Relaxed structures from a DFT study of the MnP-type PtSi(010) / 7 atomic planes of N-terminated rock-salt TiN(111) / MnP-type PtSi(010) junction

They can include metastable forms and reference structures, such as a clean host or a free molecule. Learned potentials proposed many of the starting structures, and made any amorphous part.

The stack (52 N, 83 Pt, 83 Si and 39 Ti atoms), relaxed in r2SCAN under constraints:
257
Lattice="8.0945 0 0 -3.1969 12.414 0 0 0 46" pbc="T T F"
Pt 1.618 0.219 6.5
Pt 7.341 1.826 6.5
Si 4.953 1.993 6.5
Si 1.627 2.66 6.5
Pt 5.949 4.357 6.5
Pt 3.577 5.964 6.5
Si 1.19 6.131 6.5
Si 5.958 6.798 6.5
Pt 2.185 8.495 6.5
Pt -0.187 10.102 6.5
Si -2.574 10.269 6.5
Si 2.194 10.936 6.5
Pt 5.709 0.159 8.303
Pt 3.336 1.766 8.303
Si -0.436 3.463 8.303
Si 4.332 4.13 8.303
Pt 1.945 4.297 8.303
Pt -0.427 5.904 8.303
Si 3.895 7.601 8.303
Si 0.568 8.268 8.303
Pt -1.819 8.435 8.303
Pt 3.903 10.042 8.303
Si 0.131 11.739 8.303
Si -3.196 12.406 8.303
Pt 1.618 0.219 10.106
Pt 7.341 1.826 10.106
Si 4.953 1.993 10.106
Si 1.627 2.66 10.106
Pt 5.949 4.357 10.106
Pt 3.577 5.964 10.106
Si 1.19 6.131 10.106
Si 5.958 6.798 10.106
Pt 2.185 8.495 10.106
Pt -0.187 10.102 10.106
Si -2.574 10.269 10.106
Si 2.194 10.936 10.106
Si -0.424 3.504 11.847
Pt 5.657 0.144 11.9
Si 4.341 4.104 11.913
Pt 1.939 4.309 11.877
Pt -0.443 5.927 11.919
Si 3.917 7.646 11.86
Si 0.532 8.28 11.878
Pt -1.846 8.462 11.914
Pt 3.9 10.095 11.897
Si 0.114 11.737 11.913
Si 4.873 12.399 11.897
Pt 3.351 1.776 11.974
Pt 7.294 1.845 13.548
Pt 3.628 5.993 13.546
Pt 2.176 8.548 13.579
Pt 1.556 0.219 13.698
Si 1.726 2.644 13.712
Pt 5.937 4.34 13.717
Si 1.256 6.146 13.676
Si 5.994 6.776 13.722
Pt -0.231 10.129 13.698
Si -2.628 10.291 13.791
Si 2.156 10.974 13.791
Si 4.901 1.949 13.888
Si -0.274 3.519 15.253
Si 3.911 7.538 15.442
Si 0.649 8.29 15.432
Pt 2.071 4.334 15.456
Si -0.07 0.369 15.571
Pt -0.183 5.963 15.601
Pt -1.801 8.306 15.587
Pt 3.873 9.97 15.6
Si -0.023 11.747 15.612
Pt 5.635 0.159 15.674
Pt 3.216 1.789 15.749
Si 4.464 3.945 15.671
Pt 0.477 2.226 17.015
Pt 6.367 4.066 17.064
Pt 4.132 5.867 17.093
Pt 2.261 8.125 17.104
Pt -0.037 9.91 17.095
Pt -1.869 11.988 17.218
Si 2.209 10.733 17.328
Si 6.259 1.712 17.419
Si 1.659 5.799 17.388
Si -1.631 6.658 17.408
Si 5.457 9.737 17.412
Si 2.844 2.02 18.215
N 1.451 5.321 19.043
N -0.994 7.12 18.965
N 4.948 9.171 18.987
N 2.523 11.032 19.016
N 6.203 1.448 19.126
N 1.218 2.377 19.103
N 3.763 3.24 19.113
N 3.328 0.611 19.152
N 6.704 4.27 19.2
N 4.314 6.202 19.229
N 1.997 8.155 19.205
N -0.359 10.071 19.208
N -2.697 12.006 19.224
Ti 4.976 4.585 20.037
Ti 0.285 8.47 20.031
Ti -0.577 2.74 20.068
Ti 3.173 9.4 20.075
Ti 0.759 11.377 20.14
Ti 3.737 12.257 20.105
Ti -0.268 5.579 20.152
Ti 2.655 6.578 20.204
Ti 5.467 7.49 20.166
Ti -2.043 10.401 20.214
Ti 4.565 1.764 20.308
Ti 2.128 3.751 20.255
Ti 1.62 0.787 20.35
N 0.376 4.001 21.419
N 6.088 5.91 21.411
N 0.836 6.874 21.411
N 3.746 7.857 21.404
N -1.486 8.765 21.426
N 1.385 9.752 21.405
N 4.241 10.704 21.427
N 5.102 0.184 21.454
N -0.142 1.158 21.456
N 2.755 2.115 21.538
N 5.592 3.061 21.479
N 3.247 4.953 21.465
N -0.935 11.654 21.489
Ti 6.702 4.324 22.629
Ti 4.375 6.244 22.647
Ti -0.846 7.189 22.627
Ti 1.985 8.139 22.611
Ti 4.822 9.116 22.63
Ti -0.377 10.063 22.627
Ti 2.516 11.036 22.631
Ti 6.267 1.449 22.672
Ti 1.004 2.44 22.685
Ti 3.811 3.388 22.735
Ti 1.488 5.286 22.666
Ti -2.667 11.956 22.712
Ti 3.355 0.5 22.751
N 5.485 7.507 23.839
N 0.254 8.462 23.821
N 3.125 9.425 23.833
N 1.618 0.821 23.948
N 4.481 1.79 23.917
N 7.345 2.738 23.872
N 2.144 3.699 23.92
N 4.994 4.662 23.902
N -0.255 5.637 23.857
N 2.597 6.547 23.879
N -2.096 10.394 23.892
N 0.76 11.34 23.898
N 3.639 12.277 23.89
Ti -1.567 8.805 24.997
Ti 0.345 4.001 25.069
Ti 3.669 7.804 25.089
Ti 1.394 9.767 25.066
Ti -0.21 1.183 25.219
Ti 5.623 3.061 25.19
Ti 3.242 4.994 25.208
Ti 0.883 6.885 25.177
Ti 4.157 10.713 25.174
Ti 5.081 0.208 25.348
Ti 2.688 2.103 25.291
Ti 6.094 5.974 25.301
Ti -0.98 11.627 25.339
N 6.239 1.498 26.127
N 6.772 4.385 26.088
N 4.361 6.282 26.13
N 1.988 8.139 26.09
N 2.508 10.946 26.144
N 3.371 0.527 26.218
N 0.988 2.441 26.162
N 4.863 9.078 26.185
N -0.378 9.969 26.211
N 3.944 3.418 26.338
N 1.479 5.244 26.276
N -0.766 7.355 26.265
N -2.78 11.928 26.265
Si -0.256 8.651 27.349
Si 1.063 4.748 27.883
Si 4.536 8.808 27.86
Pt 2.125 9.336 27.892
Si 4.442 3.838 27.961
Si -2.691 12.215 27.97
Pt 0.219 2.234 28.129
Pt 2.793 0.38 28.213
Pt 6.745 4.685 28.204
Pt 4.389 6.439 28.293
Si 2.609 7.547 29.376
Pt 2.758 4.467 29.557
Pt 5.024 10.403 29.617
Si 1.94 2.174 29.698
Si 6.631 2.89 29.725
Si 6.245 6.548 29.682
Pt -0.773 8.76 29.674
Pt 6.785 0.413 29.752
Pt 0.603 6.27 29.791
Si 2.574 10.593 29.75
Si -0.756 11.215 29.819
Pt 4.362 2.112 29.874
Si 5.098 0.3 31.441
Si 5.649 8.593 31.432
Si 4.599 3.83 31.525
Si 1.291 4.458 31.47
Pt -1.107 4.573 31.54
Si 0.897 7.955 31.493
Pt 3.272 8.79 31.454
Pt 0.89 10.405 31.526
Si -2.852 12.039 31.498
Pt 0.337 2.082 31.572
Pt 4.693 6.257 31.581
Pt 2.691 0.501 31.681
Pt 6.694 0.502 33.289
Pt 4.357 2.167 33.339
Si 1.952 2.338 33.332
Si 6.708 2.966 33.316
Pt 2.919 4.686 33.28
Pt 0.57 6.299 33.298
Si 6.278 6.439 33.318
Si 2.954 7.132 33.264
Pt -0.825 8.796 33.29
Pt 4.912 10.399 33.319
Si 2.523 10.585 33.32
Si -0.834 11.229 33.355
Si 5.079 0.316 35.108
Pt 2.691 0.483 35.108
Pt 0.319 2.09 35.108
Si 4.641 3.787 35.108
Si 1.315 4.454 35.108
Pt -1.072 4.621 35.108
Pt 4.65 6.228 35.108
Si 0.878 7.925 35.108
Si 5.646 8.592 35.108
Pt 3.258 8.759 35.108
Pt 0.886 10.366 35.108
Si -2.886 12.063 35.108
Pt 6.696 0.543 36.91
Pt 4.324 2.15 36.91
Si 1.936 2.317 36.91
Si 6.704 2.984 36.91
Pt 2.932 4.681 36.91
Pt 0.56 6.288 36.91
Si 6.267 6.455 36.91
Si 2.94 7.122 36.91
Pt -0.832 8.819 36.91
Pt 4.89 10.426 36.91
Si 2.503 10.593 36.91
Si -0.823 11.26 36.91
Si 5.079 0.316 38.713
Pt 2.691 0.483 38.713
Pt 0.319 2.09 38.713
Si 4.641 3.787 38.713
Si 1.315 4.454 38.713
Pt -1.072 4.621 38.713
Pt 4.65 6.228 38.713
Si 0.878 7.925 38.713
Si 5.646 8.592 38.713
Pt 3.258 8.759 38.713
Pt 0.886 10.366 38.713
Si -2.886 12.063 38.713

The stack (52 N, 82 Pt, 82 Si and 39 Ti atoms), relaxed in r2SCAN under constraints:
255
Lattice="8.0945 0 0 -3.1969 12.414 0 0 0 46" pbc="T T F"
Pt 1.648 0.156 6.5
Pt 7.37 1.763 6.5
Si 4.983 1.929 6.5
Si 1.656 2.596 6.5
Pt 5.978 4.294 6.5
Pt 3.606 5.901 6.5
Si 1.219 6.067 6.5
Si 5.987 6.734 6.5
Pt 2.214 8.432 6.5
Pt -0.158 10.039 6.5
Si -2.545 10.205 6.5
Si 2.223 10.872 6.5
Pt 5.738 0.095 8.303
Pt 3.366 1.702 8.303
Si -0.407 3.4 8.303
Si 4.361 4.067 8.303
Pt 1.974 4.233 8.303
Pt -0.398 5.84 8.303
Si 3.924 7.538 8.303
Si 0.597 8.205 8.303
Pt -1.79 8.371 8.303
Pt 3.933 9.978 8.303
Si 0.16 11.676 8.303
Si -3.166 12.343 8.303
Pt 1.648 0.156 10.106
Pt 7.37 1.763 10.106
Si 4.983 1.929 10.106
Si 1.656 2.596 10.106
Pt 5.978 4.294 10.106
Pt 3.606 5.901 10.106
Si 1.219 6.067 10.106
Si 5.987 6.734 10.106
Pt 2.214 8.432 10.106
Pt -0.158 10.039 10.106
Si -2.545 10.205 10.106
Si 2.223 10.872 10.106
Pt 1.957 4.229 11.848
Pt 5.727 0.083 11.904
Pt 3.379 1.707 11.948
Si -0.399 3.451 11.869
Si 4.369 4.065 11.918
Si 3.927 7.555 11.871
Si 0.58 8.202 11.885
Pt -1.807 8.396 11.89
Pt 3.933 9.994 11.913
Si 0.139 11.687 11.936
Si -3.156 12.349 11.92
Pt -0.407 5.884 11.95
Pt 7.394 1.812 13.567
Pt 3.593 5.871 13.567
Pt 1.6 0.111 13.7
Si 5.014 1.932 13.729
Si 1.674 2.556 13.671
Pt 5.999 4.346 13.732
Si 5.928 6.764 13.72
Pt 2.193 8.362 13.661
Pt -0.143 10.023 13.735
Si -2.516 10.185 13.743
Si 2.211 10.842 13.693
Si 1.165 6.081 13.806
Pt 3.857 10.017 15.31
Pt 5.765 0.132 15.408
Si -0.376 3.424 15.442
Pt 1.885 4.234 15.354
Si 0.517 8.285 15.447
Si 4.306 4.172 15.491
Si 3.842 7.568 15.456
Pt 3.554 1.862 15.635
Pt -1.937 8.38 15.554
Si -3.126 12.16 15.623
Pt -0.358 6.005 15.783
Si 0.607 11.252 15.847
Pt -1.208 12.325 16.92
Pt -0.339 1.683 17.017
Pt 6.032 4.052 17.042
Pt 3.436 5.921 17.03
Si 5.324 1.662 17.274
Si 1.975 2.495 17.327
Si 5.807 6.546 17.283
Pt 1.103 9.476 17.297
Si -1.29 9.931 17.293
Si 1.002 6.162 17.782
N 0.902 7.615 18.844
N 5.018 1.165 18.906
N 2.573 2.974 18.903
N 0.406 5.008 18.985
N 6.065 6.835 18.975
N -1.543 9.679 18.985
N 2.181 0.149 19.069
N -0.166 2.064 19.134
N 5.58 3.981 19.103
N 3.186 5.86 19.102
N 3.706 8.726 19.095
N 1.335 10.642 19.072
N 4.205 11.62 19.102
Ti 3.051 10.345 19.924
Ti 0.65 12.235 19.917
Ti 6.769 0.786 19.957
Ti 4.38 2.739 20.035
Ti -0.814 3.679 19.99
Ti 2.575 7.477 20.047
Ti 5.323 8.434 19.953
Ti -2.245 11.323 19.967
Ti 1.51 1.708 20.141
Ti 2.064 4.579 20.085
Ti 4.862 5.541 20.077
Ti 0.205 9.364 20.059
Ti -0.339 6.528 20.158
N 0.435 0.447 21.343
N 3.318 1.409 21.313
N 6.165 2.368 21.328
N 3.799 4.265 21.325
N 4.335 7.144 21.343
N -0.894 8.101 21.328
N 1.954 9.042 21.31
N 4.848 10.003 21.321
N -0.387 10.941 21.308
N 2.462 11.921 21.327
N 0.937 3.34 21.369
N 6.694 5.237 21.357
N 1.449 6.191 21.369
Ti 5.003 1.091 22.468
Ti 6.058 6.848 22.535
Ti 3.665 8.749 22.539
Ti -1.535 9.655 22.488
Ti 1.357 10.61 22.543
Ti 2.202 0.11 22.566
Ti -0.18 2.024 22.594
Ti 2.682 3.015 22.564
Ti 5.566 3.986 22.556
Ti 0.344 4.917 22.608
Ti 3.177 5.839 22.553
Ti 0.879 7.781 22.616
Ti 4.253 11.609 22.556
N 6.789 0.781 23.735
N 4.44 2.679 23.736
N 5.43 8.428 23.692
N 0.216 9.365 23.746
N 0.735 12.232 23.709
N 1.564 1.704 23.804
N -0.8 3.647 23.799
N 2.056 4.597 23.815
N 4.95 5.565 23.762
N -0.299 6.484 23.791
N 2.582 7.483 23.82
N 3.075 10.28 23.789
N -2.127 11.288 23.765
Ti 4.867 10.04 24.935
Ti 2.529 11.91 24.87
Ti 3.33 1.451 24.954
Ti 3.832 4.297 25.022
Ti 4.305 7.091 24.965
Ti -0.741 8.071 25.029
Ti -0.423 10.867 24.961
Ti 6.179 2.336 25.073
Ti 0.961 3.283 25.051
Ti 0.589 0.458 25.201
Ti 6.654 5.276 25.166
Ti 1.529 6.166 25.158
Ti 2.151 9.098 25.373
N 4.98 1.01 26.05
N -0.205 2.007 26.019
N 5.527 3.963 25.969
N 0.884 7.796 26.036
N 3.203 5.888 26.075
N 6.018 6.964 26.097
N -1.598 9.602 26.08
N 1.313 10.762 26.108
N 4.153 11.558 26.089
N 2.438 0.076 26.201
N 2.752 3.006 26.19
N 0.296 4.848 26.211
N 3.932 8.71 26.209
Si 5.528 8.416 27.014
Si 0.896 12.234 27.003
Si 3.247 3.392 27.814
Si -0.11 4.307 27.803
Si 4.093 11.847 27.804
Pt 0.433 8.573 27.916
Pt 7.116 1.914 28.018
Pt 1.446 0.093 28.15
Pt 5.558 4.248 28.084
Pt 3.174 5.838 28.195
Pt 2.011 12.243 29.091
Si 1.463 7.032 29.269
Pt -1.982 8.401 29.353
Pt 1.565 4.025 29.502
Si 5.083 6.161 29.464
Si 1.228 9.962 29.543
Si 5.465 2.468 29.646
Si -2.119 10.813 29.631
Pt 3.19 1.724 29.735
Si 0.691 1.786 29.66
Pt -0.617 5.808 29.697
Pt 3.684 10.087 29.765
Si 4.427 8.204 31.19
Si 0.647 12.231 31.206
Pt 3.473 5.858 31.297
Pt 7.136 1.651 31.438
Si 3.374 3.41 31.425
Si 0.044 4.043 31.372
Si -0.372 7.51 31.367
Pt 2.009 8.333 31.358
Pt -0.415 9.941 31.365
Pt 1.441 0.079 31.525
Pt 5.749 4.157 31.488
Si 3.968 11.665 31.455
Pt 5.397 0.064 33.09
Pt 1.673 4.279 33.141
Si 4.977 6.031 33.145
Si 1.702 6.699 33.135
Pt -2.129 8.367 33.104
Pt 3.083 1.736 33.234
Si 0.694 1.907 33.205
Si 5.428 2.521 33.205
Pt -0.702 5.883 33.192
Pt 3.633 9.988 33.227
Si 1.225 10.153 33.161
Si -2.097 10.805 33.211
Pt 1.415 0.061 34.971
Pt 7.138 1.668 34.971
Si 3.365 3.366 34.971
Si 0.039 4.033 34.971
Pt 5.746 4.199 34.971
Pt 3.374 5.806 34.971
Si -0.399 7.504 34.971
Si 4.369 8.171 34.971
Pt 1.982 8.337 34.971
Pt -0.39 9.944 34.971
Si 3.932 11.642 34.971
Si 0.606 12.309 34.971
Pt 5.419 0.122 36.774
Pt 3.047 1.729 36.774
Si 0.66 1.895 36.774
Si 5.428 2.562 36.774
Pt 1.656 4.26 36.774
Pt -0.716 5.867 36.774
Si 4.991 6.033 36.774
Si 1.664 6.7 36.774
Pt -2.108 8.398 36.774
Pt 3.614 10.005 36.774
Si 1.227 10.171 36.774
Si -2.1 10.838 36.774
Pt 1.415 0.061 38.576
Pt 7.138 1.668 38.576
Si 3.365 3.366 38.576
Si 0.039 4.033 38.576
Pt 5.746 4.199 38.576
Pt 3.374 5.806 38.576
Si -0.399 7.504 38.576
Si 4.369 8.171 38.576
Pt 1.982 8.337 38.576
Pt -0.39 9.944 38.576
Si 3.932 11.642 38.576
Si 0.606 12.309 38.576

One of the parted halves (52 N, 42 Pt, 42 Si and 39 Ti atoms), relaxed in r2SCAN with the first 36 atoms held:
175
Lattice="8.0945 0 0 -3.1969 12.414 0 0 0 46" pbc="T T F"
Pt 1.062 0.041 6.5
Pt 6.785 1.647 6.5
Si 4.397 1.814 6.5
Si 1.071 2.481 6.5
Pt 5.393 4.179 6.5
Pt 3.021 5.785 6.5
Si 0.634 5.952 6.5
Si 5.402 6.619 6.5
Pt 1.629 8.317 6.5
Pt -0.743 9.923 6.5
Si 4.964 10.09 6.5
Si 1.638 10.757 6.5
Pt 2.78 1.587 8.303
Si 7.103 3.284 8.303
Si 3.776 3.951 8.303
Pt 1.389 4.118 8.303
Pt -0.983 5.725 8.303
Si 3.339 7.422 8.303
Si 0.012 8.089 8.303
Pt 5.719 8.256 8.303
Pt 3.347 9.863 8.303
Si -0.425 11.56 8.303
Si 4.343 12.227 8.303
Pt 1.956 12.394 8.303
Pt 1.062 0.041 10.106
Pt 6.785 1.647 10.106
Si 4.397 1.814 10.106
Si 1.071 2.481 10.106
Pt 5.393 4.179 10.106
Pt 3.021 5.785 10.106
Si 0.634 5.952 10.106
Si 5.402 6.619 10.106
Pt 1.629 8.317 10.106
Pt -0.743 9.923 10.106
Si 4.964 10.09 10.106
Si 1.638 10.757 10.106
Pt 2.774 1.617 11.916
Si 7.087 3.311 11.885
Si 3.773 3.935 11.935
Pt 1.366 4.117 11.925
Pt -0.988 5.737 11.897
Si 3.352 7.46 11.864
Si 0.025 8.099 11.919
Pt 5.72 8.251 11.922
Pt 3.354 9.883 11.929
Si -0.41 11.568 11.885
Si 4.315 12.214 11.868
Pt 1.922 12.397 11.916
Pt 1.046 0.016 13.589
Pt 6.803 1.635 13.57
Pt 3.011 5.81 13.618
Pt -0.689 9.938 13.64
Pt 5.391 4.129 13.715
Si 0.634 5.986 13.711
Pt 1.648 8.325 13.724
Si 5.003 10.056 13.744
Si 1.653 10.732 13.714
Si 4.363 1.803 13.807
Si 1.087 2.487 13.781
Si 5.493 6.577 13.755
Si 3.441 7.464 15.41
Si 4.42 12.214 15.445
Pt 1.956 12.349 15.418
Pt 2.612 1.513 15.48
Si 7.13 3.258 15.472
Pt -0.944 5.753 15.477
Pt 5.75 8.295 15.475
Si -0.391 11.555 15.516
Si 0.068 7.957 15.646
Si 3.6 4.664 15.72
Pt 3.481 9.957 15.688
Pt 1.319 4.088 15.751
Pt 4.875 2.808 16.241
Pt 7.018 1.412 17.034
Pt 1.858 8.103 17.131
Pt -0.415 9.856 17.129
Pt -2.089 12.128 17.194
Pt 4.069 6.262 17.321
Si 1.051 2.297 17.384
Si 5.964 4.778 17.416
Si 1.653 5.753 17.448
Si 5.216 9.794 17.406
Si 1.887 10.73 17.409
Si 4.369 2.038 18.336
N 6.574 4.535 19.047
N 4.814 9.352 19.041
N 2.373 11.175 19.038
N 3.376 0.826 19.126
N 5.953 1.692 19.122
N 0.977 2.632 19.092
N 1.417 5.455 19.124
N 3.823 3.461 19.226
N -2.763 12.18 19.219
N 4.312 6.432 19.34
N -0.924 7.398 19.295
N 1.946 8.346 19.27
N -0.396 10.262 19.264
Ti 7.736 1.354 20.108
Ti 0.224 4.193 20.142
Ti 3.613 8.046 20.139
Ti -1.56 9.005 20.129
Ti -1.067 11.901 20.135
Ti 3.168 5.102 20.189
Ti 6.037 6.182 20.203
Ti 0.728 7.097 20.162
Ti 1.258 9.919 20.241
Ti 4.138 10.947 20.157
Ti 4.999 0.337 20.318
Ti 2.578 2.307 20.324
Ti 5.539 3.296 20.369
N 6.762 0.063 21.459
N 1.531 1.015 21.493
N 7.282 2.929 21.46
N 2.039 3.899 21.487
N 4.908 4.851 21.538
N -0.305 5.782 21.482
N 2.557 6.747 21.505
N 5.422 7.726 21.51
N 0.199 8.652 21.526
N 3.079 9.619 21.49
N -2.173 10.569 21.47
N 0.695 11.525 21.522
N 4.393 1.972 21.569
Ti 6.179 1.655 22.708
Ti 0.875 2.618 22.683
Ti 6.664 4.515 22.739
Ti 1.446 5.444 22.708
Ti 4.327 6.39 22.75
Ti -0.891 7.394 22.747
Ti 4.848 9.304 22.717
Ti -0.385 10.275 22.737
Ti 2.494 11.206 22.741
Ti -2.781 12.198 22.688
Ti 3.339 0.697 22.794
Ti 3.812 3.519 22.802
Ti 1.991 8.319 22.761
N 0.818 7.072 23.846
N 3.68 8.032 23.841
N -1.554 8.981 23.844
N 1.324 9.925 23.849
N 4.192 10.885 23.844
N 5.021 0.37 23.877
N -0.198 1.332 23.869
N 2.666 2.289 23.882
N 5.533 3.26 23.882
N 0.303 4.211 23.852
N 3.169 5.166 23.857
N 6.045 6.126 23.864
N -1.048 11.839 23.853
Ti 6.884 0.054 25.394
Ti 1.646 1.007 25.396
Ti 4.519 1.96 25.433
Ti -0.708 2.914 25.398
Ti 2.157 3.867 25.412
Ti 5.036 4.825 25.426
Ti -0.199 5.781 25.402
Ti 2.67 6.734 25.409
Ti 5.544 7.693 25.403
Ti 0.316 8.649 25.406
Ti 3.184 9.602 25.403
Ti -2.05 10.561 25.39
Ti 0.824 11.511 25.42
N 3.34 0.688 26.169
N 6.221 1.645 26.166
N 0.983 2.603 26.162
N 3.852 3.562 26.176
N 6.731 4.516 26.169
N 1.496 5.471 26.159
N 4.367 6.429 26.161
N -0.857 7.381 26.157
N 2.01 8.332 26.159
N 4.876 9.288 26.153
N -0.357 10.239 26.154
N 2.52 11.192 26.162
N -2.718 12.147 26.156

One of the parted halves (42 Pt and 42 Si atoms), relaxed in r2SCAN with the first 36 atoms held:
84
Lattice="8.0945 0 0 -3.1969 12.414 0 0 0 46" pbc="T T F"
Si 4.177 0.203 35.296
Pt 1.789 0.369 35.296
Pt 7.512 1.976 35.296
Si 3.74 3.674 35.296
Si 0.413 4.341 35.296
Pt 6.12 4.507 35.296
Pt 3.748 6.114 35.296
Si -0.024 7.812 35.296
Si 4.744 8.479 35.296
Pt 2.356 8.645 35.296
Pt -0.016 10.252 35.296
Si 4.306 11.95 35.296
Pt 5.794 0.43 37.098
Pt 3.422 2.037 37.098
Si 1.034 2.203 37.098
Si 5.802 2.87 37.098
Pt 2.03 4.568 37.098
Pt -0.342 6.175 37.098
Si 5.365 6.341 37.098
Si 2.039 7.008 37.098
Pt -1.734 8.706 37.098
Pt 3.989 10.313 37.098
Si 1.601 10.479 37.098
Si -1.725 11.146 37.098
Si 4.177 0.203 38.901
Pt 1.789 0.369 38.901
Pt 7.512 1.976 38.901
Si 3.74 3.674 38.901
Si 0.413 4.341 38.901
Pt 6.12 4.507 38.901
Pt 3.748 6.114 38.901
Si -0.024 7.812 38.901
Si 4.744 8.479 38.901
Pt 2.356 8.645 38.901
Pt -0.016 10.252 38.901
Si 4.306 11.95 38.901
Si 4.086 0.115 28.078
Si 3.812 3.777 28.121
Si 0.322 4.254 28.085
Si 0.047 7.916 28.124
Si 4.65 8.391 28.083
Si 4.378 12.054 28.121
Pt 1.727 0.425 28.339
Pt 7.469 2.056 28.306
Pt 6.058 4.564 28.341
Pt 3.703 6.192 28.304
Pt 2.293 8.701 28.341
Pt -0.058 10.333 28.305
Pt 5.756 0.388 29.883
Pt 3.467 2.066 29.908
Si 1.069 2.196 29.882
Si 5.813 2.836 29.892
Pt 1.993 4.527 29.886
Pt -0.299 6.206 29.912
Si 5.397 6.334 29.881
Si 2.05 6.974 29.894
Pt -1.774 8.666 29.88
Pt 4.032 10.344 29.912
Si 1.634 10.472 29.883
Si -1.714 11.113 29.892
Si 4.172 0.195 31.679
Pt 1.785 0.371 31.734
Pt 7.513 1.979 31.714
Si 3.747 3.679 31.682
Si 0.408 4.333 31.68
Pt 6.116 4.506 31.735
Pt 3.75 6.116 31.714
Si -0.017 7.818 31.684
Si 4.739 8.47 31.679
Pt 2.353 8.645 31.738
Pt -0.016 10.255 31.712
Si 4.314 11.956 31.683
Pt 5.795 0.406 33.487
Pt 3.445 2.034 33.494
Si 1.045 2.195 33.502
Si 5.809 2.856 33.507
Pt 2.032 4.544 33.488
Pt -0.318 6.17 33.495
Si 5.376 6.333 33.502
Si 2.045 6.994 33.507
Pt -1.731 8.681 33.486
Pt 4.013 10.31 33.495
Si 1.612 10.471 33.501
Si -1.718 11.133 33.506
